Relaxed structures from a DFT study of an O vacancy near the interface of monoclinic HfO2(001) on amorphous SiO2

They can include metastable forms and reference structures, such as a clean host or a free molecule. Learned potentials proposed many of the starting structures, and made any amorphous part.

A periodic cell (Hf100O355Si78, charge +2), relaxed in HSE06:
533
Lattice="11.5873 11.5557 0 -11.3424 11.5557 0 0 0 26.6217" pbc="T T T"
O 0.648 15.638 0.049
O -0.971 1.838 0.105
O 0.532 4.084 0.052
O 2.886 8.646 0.087
O -3.519 8.843 0.107
O 7.944 8.844 0.111
O -8.014 11.327 0.094
O 3.449 11.324 0.096
O -0.848 13.389 0.102
O 3.005 20.202 0.085
O 1.196 6.738 0.224
O 1.309 18.296 0.211
O -5.197 15.709 0.31
O 6.271 15.704 0.307
O -1.822 5.294 0.537
O 0.596 9.307 0.505
O -8.559 13.857 0.517
O 2.906 13.853 0.513
O -1.706 16.856 0.532
O 0.715 20.867 0.507
O -3.887 11.821 0.619
O 7.576 11.815 0.629
O -5.998 7.019 0.748
Hf -5.775 11.406 0.657
Hf 5.687 11.405 0.668
O 5.474 7.014 0.754
Hf 3.563 6.787 0.929
Hf 3.679 18.342 0.923
Hf -1.461 9.016 0.965
Hf -1.34 20.577 0.965
Hf 0.784 2.239 1.215
Hf -3.713 4.494 1.239
Hf 0.907 13.79 1.209
Hf -3.593 16.052 1.241
Hf -2.217 12.348 1.397
Hf 9.246 12.352 1.401
Hf 4.841 14.749 1.379
Hf -6.627 14.753 1.383
Hf -9.06 10.102 1.542
Hf 2.405 10.098 1.545
Hf 0.133 5.59 1.583
Hf 0.252 17.147 1.574
Hf -4.639 8.001 1.668
Hf 6.827 8 1.676
O 3.616 4.918 1.772
O -10.148 11.874 1.782
O 1.315 11.87 1.779
O -3.038 14.249 1.813
O 8.427 14.248 1.818
O 3.737 16.467 1.758
O -5.617 9.736 1.883
O 5.848 9.731 1.892
O -0.828 7.359 2.012
O -0.711 18.915 2.01
O -1.337 10.697 2.401
O 10.124 10.699 2.402
O -5.872 13.017 2.367
O 5.59 13.013 2.368
O 0.909 3.779 2.545
O -3.72 6.172 2.46
O 1.032 15.335 2.537
O -3.594 17.726 2.475
O -8.182 8.361 2.564
O 3.282 8.354 2.569
O -0.643 1.752 2.738
O -2.846 8.673 2.719
O 8.618 8.673 2.725
O -0.518 13.307 2.735
O -7.615 10.967 2.786
O 3.85 10.963 2.789
O -5.042 15.587 2.825
O 6.424 15.584 2.824
O 1.789 17.829 2.829
O 1.661 6.266 2.852
O -1.138 5.119 3.234
O -7.806 14.411 3.226
O 3.659 14.411 3.221
O -1.014 16.676 3.23
O 1.247 9.737 3.272
O -3.197 12.118 3.283
O 8.266 12.12 3.291
O 1.365 21.295 3.264
O -5.577 7.585 3.486
O 5.884 7.579 3.495
Hf -11.129 11.558 3.64
Hf 0.338 11.556 3.643
Hf 2.621 4.62 3.696
Hf -1.969 6.971 3.702
Hf 4.83 9.347 3.74
Hf -6.629 9.351 3.734
Hf -4.203 13.847 3.667
Hf 7.262 13.853 3.679
Hf 2.749 16.18 3.678
Hf -1.845 18.525 3.7
Hf -7.373 12.611 4.019
Hf 4.091 12.614 4.02
Hf -0.61 3.358 4.148
Hf 1.766 7.934 4.129
Hf -2.796 10.304 4.09
Hf 8.658 10.308 4.089
Hf -0.47 14.912 4.136
Hf 1.895 19.493 4.116
Hf -5.147 5.695 4.163
Hf -5.028 17.246 4.174
O -9.408 12.349 4.414
O 2.056 12.351 4.413
O -2.611 3.04 4.511
O 4.324 5.376 4.512
O -4.808 10.034 4.455
O 6.65 10.034 4.462
O -2.478 14.597 4.501
O 4.444 16.951 4.479
O -0.238 7.556 4.577
O -0.116 19.119 4.572
O -0.919 10.557 5.047
O 10.54 10.55 5.046
O -5.484 12.875 5.033
O 5.981 12.869 5.039
O 1.3 3.64 5.109
O -3.249 5.931 5.114
O 1.431 15.203 5.101
O -3.123 17.489 5.137
O 3.643 8.249 5.167
O -7.822 8.253 5.157
O -0.316 1.465 5.335
O -7.085 10.725 5.345
O -0.189 13.031 5.335
O 2.074 6.075 5.445
O -2.51 8.386 5.373
O 4.372 10.722 5.352
O -4.732 15.331 5.374
O 6.722 15.332 5.382
O 2.187 17.64 5.416
O -2.395 19.941 5.378
O 1.362 8.976 5.924
O -3.182 11.302 5.928
O 8.28 11.289 5.94
O -7.75 13.62 5.901
O 3.713 13.611 5.897
O -0.834 15.957 5.948
O 1.487 20.547 5.907
O -0.966 4.379 5.966
O -5.505 6.593 6.048
O 5.964 6.591 6.064
Hf 1.592 1.742 6.269
Hf -2.988 4.056 6.336
Hf -0.613 8.62 6.339
Hf -5.179 10.959 6.282
Hf 6.278 10.963 6.288
Hf 1.716 13.304 6.272
Hf -2.836 15.598 6.305
Hf -0.485 20.22 6.306
Hf 3.932 6.361 6.385
Hf 4.06 17.914 6.363
Hf -8.352 9.662 6.733
Hf 3.1 9.67 6.731
Hf -1.433 11.975 6.696
Hf 10.022 11.993 6.703
Hf -6.024 14.301 6.691
Hf 5.437 14.306 6.708
Hf 0.765 5.067 6.789
Hf -3.762 7.348 6.779
Hf 0.911 16.629 6.765
Hf -3.638 18.91 6.785
O -9.324 11.453 7.037
O 2.127 11.459 7.045
O -4.746 9.124 7.098
O 6.696 9.105 7.098
O -2.366 13.789 7.13
O 9.08 13.792 7.14
O 4.484 16.086 7.141
O 4.414 4.555 7.203
O -0.144 6.855 7.246
O -0.01 18.448 7.246
O -0.589 10.283 7.647
O -0.467 21.852 7.64
O 1.689 3.367 7.725
O -5.137 12.61 7.655
O 6.322 12.604 7.662
O 1.746 14.935 7.718
O -2.891 5.655 7.762
O -7.451 7.961 7.763
O 3.979 7.972 7.778
O -2.75 17.195 7.816
O 0.108 1.306 7.942
O -6.674 10.522 7.928
O 4.781 10.512 7.936
O -4.319 15.149 7.938
O -2.107 8.192 8.034
O 0.215 12.868 7.954
O 7.136 15.181 7.989
O 2.579 17.476 8.032
O -1.987 19.759 8.039
O 2.461 5.911 8.081
O 1.986 9.321 8.506
O -2.497 11.645 8.53
O 8.962 11.651 8.54
O -7.039 14.004 8.547
O 4.384 13.975 8.533
O 2.147 20.865 8.5
O -0.303 4.697 8.63
O -0.231 16.297 8.617
O -4.784 7.036 8.682
O 6.64 7.009 8.695
Hf -5.777 8.808 8.935
Hf 5.653 8.79 8.925
Hf -10.37 11.115 8.861
Hf 1.065 11.143 8.87
Hf -3.432 13.399 8.887
Hf 8.005 13.427 8.901
Hf 3.29 4.168 8.958
Hf 3.449 15.763 8.966
Hf -1.029 18.132 9.007
Hf -1.253 6.497 9.062
Hf 9.377 9.861 9.338
Hf -6.643 12.144 9.28
Hf 4.811 12.145 9.28
Hf -4.281 16.682 9.28
Hf 0.127 2.876 9.383
Hf -4.369 5.199 9.426
Hf 2.433 7.603 9.425
Hf -2.079 9.825 9.358
Hf 0.265 14.479 9.372
Hf 2.674 19.115 9.425
O 7.385 9.548 9.675
O -4.064 9.559 9.721
O -8.637 11.827 9.657
O 2.809 11.804 9.673
O -1.854 2.42 9.88
O 0.509 7.107 9.92
O -1.736 14.086 9.867
O 5.218 16.444 9.851
O 0.71 18.682 9.888
O -6.187 16.54 10.001
O -0.209 10.153 10.213
O -0.08 21.679 10.191
O 1.986 3.163 10.315
O 6.699 12.343 10.255
O -4.769 12.398 10.255
O 2.112 14.746 10.312
O -2.508 5.338 10.376
O -7.007 7.734 10.391
O 4.386 7.675 10.426
O 0.451 0.972 10.543
O -6.319 10.238 10.505
O 5.119 10.164 10.523
O -4.037 14.836 10.489
O 7.423 14.816 10.529
O 0.557 12.583 10.553
O 2.972 17.15 10.624
O 2.755 5.542 10.688
O -1.789 7.906 10.731
O -2.878 17.11 10.752
O -1.535 19.416 10.763
O 2.09 8.802 11.126
O -2.497 10.973 11.138
O -7.039 13.207 11.059
O 4.423 13.154 11.056
O 2.284 20.406 11.09
O 8.958 10.818 11.188
O -0.142 15.555 11.223
O -0.263 3.822 11.283
O -4.743 6.097 11.522
Hf -9.035 12.749 11.523
Hf 2.43 12.756 11.527
Hf -2.307 3.604 11.594
Hf 4.399 5.924 11.648
Hf 7.046 10.322 11.597
Hf -4.4 10.481 11.595
Hf -2.163 15.195 11.614
Hf 4.846 17.453 11.628
Hf 0.075 8.233 11.724
Hf 0.354 19.833 11.687
Hf -0.718 11.53 11.842
Hf 10.749 11.509 11.834
Hf 6.241 13.683 11.799
Hf -5.242 13.772 11.776
Hf 3.828 9.445 11.928
Hf -7.565 9.462 11.912
Hf 1.694 16.149 12.016
Hf 1.445 4.523 12.104
O 7.345 8.443 12.139
O -8.422 11.132 12.327
O 3.018 11.124 12.345
Hf -3.089 7.042 12.412
O -3.979 8.768 12.36
Hf -2.644 18.569 12.41
O 5.139 15.369 12.482
O -6.37 15.474 12.504
O 1.633 18.413 12.548
O 1.39 6.835 12.596
O -0.481 9.824 12.709
O -0.312 21.364 12.699
O 9.743 13.145 12.789
O -1.729 13.276 12.775
O 2.669 14.431 12.832
O 2.524 2.872 12.862
O 7.319 12.139 12.875
O -4.142 12.281 12.86
O 3.914 7.649 13.021
O -7.43 7.692 12.999
O 7.725 14.549 13.035
O -3.751 14.687 13.029
O -2.194 4.939 13.086
O 5.463 10.428 13.102
O -5.993 10.538 13.081
O -10.644 12.181 13.131
O 0.807 12.198 13.148
O -1.916 16.534 13.115
O -1.025 7.05 13.186
O 3.168 5.361 13.325
O 3.432 16.927 13.262
O -0.744 18.642 13.261
Si 4.125 14.625 13.538
O 4.896 13.102 13.582
O -6.551 13.184 13.584
Si 8.357 13.18 13.642
Si -3.115 13.313 13.643
Si -7.362 14.669 13.557
Si 2.871 18.42 13.591
O 0.372 4.737 13.7
Si 2.606 6.862 13.652
O 0.663 16.309 13.677
Si -0.974 5.566 13.968
Si -0.665 17.118 14.001
Si -6.299 11.634 14.233
Si 5.158 11.56 14.239
O 1.566 9.808 14.284
O -3.207 18.504 14.347
O 1.74 21.363 14.254
O -3.396 6.962 14.386
Si -10.628 11.265 14.459
Si 0.817 11.285 14.477
O 10.793 11.004 15.036
O 2.216 7.396 15.114
O -0.696 11.049 15.054
O 3.915 11.002 15.063
O -7.54 11.093 15.06
O 4.019 15.026 15.05
O -7.469 15.064 15.069
O 2.433 18.95 15.055
O 8.314 13.181 15.261
O -3.159 13.286 15.26
O -5.19 11.828 15.371
O 6.246 11.777 15.393
Si 1.76 20.351 15.535
O -1.153 5.365 15.559
Si 1.561 8.813 15.579
O 8.991 9.099 15.563
O -2.533 9.157 15.57
O -0.867 16.905 15.582
O -9.832 11.951 15.708
O 1.646 11.962 15.708
Si -3.244 7.698 15.799
Si -3.081 19.204 15.78
O 0.02 8.687 16.005
Si -1.15 9.824 16.033
O 0.219 20.21 15.973
Si -0.968 21.33 16.02
Si 7.007 12.916 16.238
Si -4.456 12.962 16.242
Si -8.555 11.137 16.3
Si 2.904 11.118 16.304
O 6.798 7.831 16.412
O -4.706 7.863 16.432
O -5.357 14.305 16.439
O 6.125 14.276 16.424
Si -6.752 15.145 16.505
Si 4.731 15.121 16.487
O -8.971 9.598 16.66
O 2.434 9.602 16.697
O 4.762 5.166 16.768
O 4.887 16.702 16.757
O -2.418 6.95 17.004
O -2.278 18.425 16.976
Si -1.233 5.859 17.098
Si -1.046 17.394 17.116
O 0.173 6.528 17.534
O 10.253 10.349 17.502
O -1.265 10.405 17.513
O -7.823 14.536 17.53
O 3.663 14.516 17.522
O 4.596 7.708 17.647
O -7.929 11.896 17.561
O 3.553 11.879 17.55
O 0.306 18.127 17.603
O -6.887 7.696 17.673
O -4.141 12.339 17.693
O 7.328 12.319 17.699
Si -5.384 8.318 17.809
Si 6.109 8.302 17.781
Si 4.21 6.155 17.934
O -5.144 9.904 17.888
O 6.346 9.886 17.862
Si 4.343 17.686 17.932
O 2.634 6.009 18.135
O 2.767 17.527 18.151
O -1.479 4.712 18.252
O -1.291 16.236 18.256
Si 3.213 13.236 18.38
Si -8.273 13.254 18.386
O 1.496 1.7 18.703
Si -4.439 11.095 18.726
Si 7.046 11.066 18.718
O 1.641 13.239 18.71
Si 1.201 6.367 18.765
Si 1.359 17.931 18.807
Si -1.412 10.624 19.094
Si 10.079 10.587 19.078
O 4.998 5.656 19.249
O -4.802 7.695 19.198
O 6.679 7.679 19.177
O 5.148 17.186 19.237
O -3.007 10.723 19.398
O 8.482 10.677 19.371
O 10.863 11.933 19.472
O -0.604 11.957 19.487
O 1.303 7.727 19.606
O 1.506 19.292 19.64
Si -0.756 4.39 19.703
O 0.655 5.185 19.718
O -7.375 13.295 19.706
O 4.119 13.262 19.696
Si -0.598 15.945 19.729
O 0.798 16.764 19.769
Si 0.383 1.475 19.863
O -0.72 9.405 19.909
O -5.531 11.402 19.868
O 5.963 11.363 19.873
Si 0.533 13.026 19.878
O -0.568 20.932 19.901
O -0.449 2.841 19.983
O -0.269 14.406 20.029
Si -5.302 6.422 20.057
Si 6.161 6.425 20.053
O -4.056 5.457 20.339
O -3.944 17.002 20.331
Si 0.719 8.925 20.488
O 1.821 10.122 20.456
O -9.638 10.15 20.465
Si 0.874 20.485 20.497
Si 4.961 12.321 20.692
Si -6.526 12.355 20.698
O -1.651 4.862 20.965
O -1.532 16.417 20.961
O -10.157 12.576 21.217
O 1.335 12.55 21.222
O -6.002 6.808 21.475
O 5.475 6.825 21.475
O -5.5 13.278 21.518
O 5.977 13.252 21.518
Si -3.124 5.005 21.575
Si 2.216 11.222 21.592
Si -9.266 11.257 21.6
O 3.821 11.524 21.559
O -7.663 11.566 21.575
Si -3.005 16.565 21.569
O 0.542 8.478 22.04
O 5.36 15.737 21.985
O -6.105 15.757 21.989
O 0.681 20.046 22.048
O -3.583 15.148 22.162
O 7.882 15.139 22.157
Si 6.383 14.543 22.373
Si -5.086 14.561 22.379
Si 5.039 5.706 22.559
Si 5.16 17.241 22.558
O -3.163 6.175 22.718
O -3.046 17.744 22.703
O -9.753 10.62 23.032
O 1.733 10.586 23.025
O 3.543 5.825 23.094
O 3.665 17.36 23.093
Si 0.756 9.317 23.404
Si 0.873 20.894 23.407
O -5.471 5.829 23.855
O -5.283 14.034 23.908
O 6.184 14.022 23.904
O -5.349 17.403 23.857
Si -4.077 6.593 24.002
O -0.672 9.802 23.962
Si -3.951 18.162 23.994
O -0.564 21.362 23.958
O -4.348 8.157 24.261
O 7.124 8.17 24.257
O -1.204 12.246 24.33
O 10.26 12.253 24.333
O -0.22 2.979 24.416
O 1.702 4.69 24.36
O -0.109 14.535 24.415
O 1.825 16.23 24.36
Si 3.217 5.174 24.547
O -3.174 10.399 24.49
O 8.283 10.415 24.499
Si 3.338 16.717 24.548
O 1.34 8.385 24.591
O -7.814 12.985 24.588
O 3.654 12.975 24.587
O 1.461 19.964 24.592
O -0.766 5.488 24.764
Si -1.649 10.756 24.797
Si 9.81 10.764 24.799
O -0.64 17.049 24.761
Si -6.539 13.987 24.896
Si 4.929 13.977 24.894
O -7.213 15.441 24.931
O 4.254 15.431 24.936
Si 0.331 4.355 25.063
Si 0.449 15.908 25.06
Si -0.369 1.61 25.207
Si -0.249 13.163 25.203
O -3.332 6.019 25.331
Si -4.182 9.407 25.287
Si 7.28 9.413 25.292
O -3.205 17.582 25.317
O 3.455 6.216 25.701
O -5.511 10.196 25.709
O 5.949 10.194 25.718
O -10.212 12.637 25.689
O 1.252 12.637 25.684
O 3.572 17.765 25.697
Si -1.786 6.201 25.783
Si -1.663 17.763 25.778
O -1.321 7.705 26.02
Si 2.89 12.648 25.978
Si -8.575 12.654 25.98
O -1.199 19.267 26.017
Si 1.389 8.211 26.188
Si 1.506 19.774 26.186
O -1.492 10.761 26.419
O 9.973 10.765 26.42
O -6.139 13.383 26.37
O 5.329 13.376 26.369
